Relaxed crystal structures

IrSF (R-3m), relaxed in r2SCAN+rVV10:
{"group": "R-3m", "cell": {"a": 3.348, "c": 29.226}, "sites": [["Ir", "6c", 0, 0, 0.2404], ["S", "6c", 0, 0, 0.3875], ["F", "6c", 0, 0, 0.1329]]}

IrSF (R-3), relaxed in r2SCAN+rVV10:
{"group": "R-3", "cell": {"a": 5.779, "c": 27.974}, "sites": [["Ir", "6c", 0, 0, 0.3209], ["Ir", "6c", 0, 0, 0.087], ["Ir", "6c", 0, 0, 0.432], ["S", "18f", 0.3277, 0.3593, 0.0489], ["F", "18f", 0.6974, 0.7282, 0.132]]}

IrSF (Pnma), relaxed in r2SCAN+rVV10:
{"group": "Pbnm", "cell": {"a": 4.707, "b": 11.489, "c": 3.354}, "sites": [["Ir", "4c", -0.0027, 0.8711, 0.25], ["S", "4c", 0.2404, 0.0425, 0.25], ["F", "4c", 0.762, 0.2156, 0.25]]}

IrSF (R-3), relaxed in r2SCAN+rVV10:
{"group": "R-3", "cell": {"a": 17.143, "c": 3.365}, "sites": [["Ir", "18f", 0.2605, 0.0662, 0.9488], ["S", "18f", 0.3046, 0.2208, 0.907], ["F", "18f", 0.1727, 0.0377, 0.4341]]}

IrSF (Pmmn), relaxed in r2SCAN+rVV10:
{"group": "Pmmn", "origin": 1, "cell": {"a": 4.599, "b": 3.378, "c": 5.831}, "sites": [["Ir", "2b", 0, 0.5, 0.1736], ["S", "2a", 0, 0, 0.9165], ["F", "2a", 0, 0, 0.4047]]}

IrSF (P61), relaxed in r2SCAN+rVV10:
{"group": "P6_1", "cell": {"a": 9.898, "c": 3.368}, "sites": [["Ir", "6a", 0.3265, 0.872, 0], ["S", "6a", 0.5253, 0.1368, 0.0282], ["F", "6a", 0.21, 0.9023, 0.512]]}

IrSF (P42mc), relaxed in r2SCAN+rVV10:
{"group": "P4_2mc", "cell": {"a": 3.871, "c": 5.788}, "sites": [["Ir", "2c", 0, 0.5, 0], ["S", "2a", 0, 0, 0.2461], ["F", "2b", 0.5, 0.5, 0.4512]]}

IrSF (Pbcn), relaxed in r2SCAN+rVV10:
{"group": "Pbcn", "cell": {"a": 7.891, "b": 7.204, "c": 6.027}, "sites": [["Ir", "8d", 0.1104, 0.3087, 0.0375], ["S", "8d", 0.1652, 0.4026, 0.3934], ["F", "4c", 0, 0.1033, 0.25], ["F", "4c", 0, 0.7897, 0.25]]}

IrSF (P41), relaxed in r2SCAN+rVV10:
{"group": "P4_1", "cell": {"a": 7.238, "c": 3.423}, "sites": [["Ir", "4a", 0.3533, 0.8551, 0], ["S", "4a", 0.444, 0.1674, 0.0282], ["F", "4a", 0.1888, 0.9045, 0.5056]]}

IrSF (Pmn21), relaxed in r2SCAN+rVV10:
{"group": "Pmn2_1", "cell": {"a": 3.301, "b": 4.979, "c": 5.343}, "sites": [["Ir", "2a", 0, 0.2705, 0], ["S", "2a", 0, 0.4563, 0.3811], ["F", "2a", 0, -0.0185, 0.6816]]}

IrSF (C2/m), relaxed in r2SCAN+rVV10:
{"group": "C2/m", "cell": {"a": 10.935, "b": 3.357, "c": 6.059, "beta": 123.43}, "sites": [["Ir", "4i", 0.254, 0, 0.2506], ["S", "4i", 0.1273, 0, 0.8017], ["F", "4i", 0.3591, 0, 0.6827]]}

IrSF (C2/m), relaxed in r2SCAN+rVV10:
{"group": "C2/m", "cell": {"a": 14.879, "b": 3.393, "c": 6.564, "beta": 92.78}, "sites": [["Ir", "4i", 0.0475, 0, 0.1789], ["Ir", "4i", 0.3239, 0, 0.3429], ["S", "4i", 0.1692, 0, 0.431], ["S", "4i", 0.4749, 0, 0.3074], ["F", "4i", 0.1955, 0, 0.8535], ["F", "4i", 0.3803, 0, 0.9268]]}
